Relaxed point defects in Cd4Te2SeS (I-4)

Each is one defect in a periodic cell, named by the atoms that it adds and removes. Nearby atoms may have rearranged, and its site needn't be the most stable one. Unless it was free, the lattice is the bulk crystal's, which may come from another functional.

One interstitial Cd atom (Cd65S16Se16Te32, charge +2), relaxed in r2SCAN+rVV10:
129
Lattice="0 -12.4958 -12.4567 -12.4958 0 -12.4567 12.4958 0 -12.4567" pbc="T T T"
Cd -1.49 -11.078 -32.643
S 0.007 -12.481 -31.124
Te -3.121 -9.37 -31.138
Cd -1.358 -7.765 -29.654
Cd -4.864 -10.981 -29.623
Cd 1.424 -10.973 -29.61
Se -0.003 -9.38 -28.041
Cd 1.81 -8.174 -26.596
Cd -1.618 -4.481 -26.646
Cd -4.636 -8.027 -26.455
Cd -1.589 -10.796 -26.449
Cd 4.715 -10.798 -26.436
Cd -7.853 -10.746 -26.436
S -3.124 -9.409 -24.951
Te 0.068 -6.271 -25.035
S -9.363 -9.377 -24.914
S 3.185 -9.416 -24.909
S -3.068 -3.154 -24.851
Cd -10.739 -10.867 -23.377
Cd -4.494 -10.927 -23.406
Cd 1.757 -10.915 -23.407
Cd 8.005 -10.851 -23.387
Cd -1.698 -8.009 -23.438
Cd -8.011 -7.859 -23.386
Cd 4.548 -7.861 -23.402
Cd -4.754 -4.654 -23.392
Cd -1.54 -4.685 -23.361
Cd 1.877 -4.648 -23.402
Cd -1.683 -1.419 -23.36
Se -9.321 -12.473 -21.816
Se 3.131 -12.494 -21.8
Se 9.37 -12.453 -21.766
Te -6.214 -9.359 -21.838
Te 0.05 -9.377 -21.796
Te 6.256 -9.374 -21.79
Se -3.103 -6.262 -21.84
Se 3.15 -6.273 -21.8
Te 0.094 -3.085 -21.723
Cd -7.705 -11.092 -20.206
Cd -1.502 -11.126 -20.234
Cd 4.738 -11.12 -20.207
Cd -10.959 -7.635 -20.207
Cd 1.551 -7.635 -20.184
Cd 7.781 -7.624 -20.209
Cd -7.789 -4.882 -20.188
Cd 4.768 -4.868 -20.23
Cd -4.723 -1.36 -20.194
Cd -4.782 -7.709 -20.116
Cd -1.516 -4.866 -20.05
Cd 1.718 -1.213 -20.033
S 0.015 -12.482 -18.708
S 6.255 -12.493 -18.689
Te -9.341 -9.372 -18.693
Te -3.075 -9.38 -18.682
Te 3.142 -9.379 -18.681
S -12.48 -6.253 -18.702
S 0.032 -6.27 -18.667
S 6.254 -6.251 -18.699
S -6.239 -6.235 -18.682
Te 3.161 -3.155 -18.663
Te -3.133 -3.099 -18.663
Cd -4.835 -10.989 -17.158
Cd 1.384 -10.98 -17.17
Cd -7.605 -7.774 -17.156
Cd 4.881 -7.762 -17.172
Cd -11.104 -4.74 -17.201
Cd 7.631 -4.727 -17.198
Cd -7.611 -1.519 -17.168
Cd 4.909 -1.517 -17.156
Cd -1.36 -7.769 -17.129
Cd -4.858 -4.738 -17.14
Cd 1.388 -4.735 -17.133
Cd -1.357 -1.515 -17.137
Te 3.147 -12.484 -15.594
Se -6.218 -9.379 -15.577
Se 0.021 -9.38 -15.567
Se 6.247 -9.38 -15.585
Te 3.129 -6.265 -15.578
Te 9.352 -6.283 -15.612
Te -9.345 -6.222 -15.587
Te -3.106 -6.245 -15.569
Se -6.236 -3.121 -15.576
Se 0.013 -3.126 -15.566
Se 6.274 -3.144 -15.566
Te -3.124 -0.007 -15.582
Te 3.156 -0.009 -15.57
Cd -1.596 -10.733 -13.974
Cd -4.617 -7.992 -13.983
Cd 1.614 -7.993 -13.967
Cd -7.809 -4.505 -13.968
Cd -1.595 -4.504 -13.967
Cd 4.611 -4.491 -14.001
Cd -4.623 -1.754 -13.977
Cd -10.837 -1.737 -14.006
Cd 1.622 -1.743 -13.981
Cd 7.852 -1.717 -14.015
Te 0.058 -12.476 -12.494
S -3.106 -9.368 -12.459
Te -6.218 -6.252 -12.461
Te 6.206 -6.291 -12.523
Te 0.01 -6.249 -12.46
S -9.34 -3.11 -12.473
S -3.112 -3.125 -12.461
S 3.129 -3.126 -12.461
Te -6.24 -0.001 -12.482
Te 0.011 -0.012 -12.46
Te 6.295 -0.03 -12.42
Cd -1.732 -7.847 -10.937
Cd -4.478 -4.643 -10.937
Cd 1.745 -4.641 -10.938
Cd -7.947 -1.609 -10.937
Cd -1.733 -1.621 -10.934
Cd 4.479 -1.602 -10.943
Se -3.11 -0.007 -9.351
Te 0.01 -9.365 -9.345
Se -3.113 -6.253 -9.346
Se 3.13 -6.247 -9.349
Te -6.217 -3.122 -9.349
Te 0.01 -3.126 -9.345
Te 6.203 -3.086 -9.294
Cd -1.503 -4.874 -7.764
Cd 1.522 -1.384 -7.757
Cd -4.709 -1.381 -7.745
Te -3.103 -3.132 -6.239
Te 3.13 -3.114 -6.227
S -6.221 0.001 -6.227
Cd -1.365 -1.504 -4.753
Se 0.049 -3.088 -3.163
Te -3.079 -0.009 -3.113

One Cd vacancy (Cd63S16Se16Te32, charge -2), relaxed in r2SCAN+rVV10:
127
Lattice="0 -12.4958 -12.4567 -12.4958 0 -12.4567 12.4958 0 -12.4567" pbc="T T T"
Cd -1.387 -11.013 -32.796
S 0.004 -12.487 -31.175
Te -3.093 -9.399 -31.184
S 6.246 -12.494 -31.138
Cd 1.394 -10.966 -29.675
Cd -4.853 -10.968 -29.632
Cd -1.392 -7.771 -29.636
Te 3.118 -12.493 -28.035
Se 0.002 -9.378 -28.04
Te -3.124 -6.25 -28.024
Cd 4.647 -10.756 -26.438
Cd -7.925 -10.666 -26.376
Cd -1.618 -10.748 -26.443
Cd -4.668 -7.984 -26.426
Cd 1.6 -7.985 -26.44
Cd -1.604 -4.489 -26.437
Te -6.294 -12.492 -24.914
Te 6.253 -12.493 -24.907
S -9.468 -9.46 -24.856
S -3.137 -9.376 -24.915
S 3.123 -9.37 -24.916
Te -6.269 -6.264 -24.877
Te 0.001 -6.242 -24.907
Te -12.308 -12.324 -24.656
Cd -1.668 -1.519 -23.51
Cd -4.562 -10.886 -23.394
Cd 1.741 -10.887 -23.39
Cd 8.034 -10.893 -23.38
Cd -8.097 -7.948 -23.444
Cd -1.756 -7.852 -23.395
Cd 4.509 -7.846 -23.388
Cd -4.506 -4.634 -23.397
Cd 1.724 -4.591 -23.368
Te -12.244 -9.568 -22.029
Se -9.537 -12.305 -21.918
Se -3.137 -12.491 -21.803
Te -6.297 -9.387 -21.791
Te -0.005 -9.372 -21.796
Te 6.254 -9.373 -21.802
Se -9.392 -6.278 -21.796
Se -3.132 -6.249 -21.795
Se 3.12 -6.238 -21.802
Te -6.249 -3.125 -21.787
Te -0.021 -3.088 -21.789
Se -3.095 -0.007 -21.798
Cd -7.846 -11.236 -20.269
Cd -11.114 -7.73 -20.303
Cd 1.598 -1.293 -20.289
Cd -1.527 -11.123 -20.194
Cd 4.735 -11.11 -20.198
Cd -4.763 -7.651 -20.225
Cd 1.52 -7.622 -20.197
Cd 7.783 -7.629 -20.198
Cd -7.793 -4.899 -20.225
Cd -1.508 -4.855 -20.213
Cd 4.738 -4.846 -20.208
Cd -4.71 -1.359 -20.217
S -0.001 -12.493 -18.672
Te -9.366 -9.366 -18.735
Te -3.128 -9.368 -18.681
Te 3.119 -9.374 -18.676
S -12.49 -6.258 -18.692
S -0.011 -6.256 -18.679
S -6.254 -6.248 -18.688
S 6.25 -6.247 -18.689
Te -9.371 -3.131 -18.685
Te -3.132 -3.124 -18.681
Te 3.107 -3.111 -18.708
S -6.249 -0.004 -18.684
Cd -7.649 -7.784 -17.18
Cd -11.129 -4.728 -17.155
Cd -4.88 -4.734 -17.159
Cd 1.378 -4.722 -17.169
Cd 7.629 -4.731 -17.16
Cd -1.364 -1.489 -17.2
Cd 4.86 -1.526 -17.174
Cd -4.86 -10.991 -17.148
Cd 1.382 -10.984 -17.111
Cd -1.368 -7.786 -17.132
Cd 4.865 -7.756 -17.148
Cd -7.652 -1.498 -17.14
Se -6.239 -9.364 -15.565
Se 6.248 -9.38 -15.579
Te -9.366 -6.236 -15.564
Te -3.13 -6.249 -15.569
Te 3.106 -6.247 -15.57
Se -6.257 -3.126 -15.567
Se -0.015 -3.113 -15.581
Se 6.247 -3.124 -15.567
Te -3.124 -0.011 -15.577
Te -3.095 -12.465 -15.533
Se -0.006 -9.377 -15.541
Se -12.476 -3.102 -15.548
Te -9.377 -0.005 -15.529
Cd -1.598 -4.515 -13.96
Cd 4.646 -4.528 -13.97
Cd 1.609 -1.751 -13.984
Cd -4.67 -1.725 -13.952
Cd 7.869 -1.736 -13.984
Cd -4.607 -8.014 -13.948
Cd 1.668 -8.047 -13.916
Cd -7.886 -4.467 -13.945
Cd -1.488 -10.847 -13.832
Cd -11.001 -1.628 -13.842
Te -0.017 -6.274 -12.458
Te -6.249 -6.246 -12.468
S -3.132 -3.123 -12.458
S 3.121 -3.132 -12.457
S 9.374 -3.117 -12.456
Te -0.004 -0.001 -12.46
S -3.093 -9.371 -12.436
S -9.387 -3.09 -12.437
Cd 1.737 -4.688 -10.947
Cd -4.509 -4.644 -10.922
Cd -1.753 -1.612 -10.926
Cd 4.508 -1.617 -10.935
Cd -1.634 -7.97 -10.802
Cd -8.121 -1.491 -10.839
Se -3.109 -6.265 -9.356
Te -6.278 -3.099 -9.376
Te 0.002 -3.131 -9.346
Se 3.122 -0.002 -9.341
Cd -4.751 -1.391 -7.754
Cd -1.522 -4.88 -7.745
Cd 1.508 -1.386 -7.737
Te -3.122 -3.118 -6.225
Cd -1.385 -1.512 -4.675
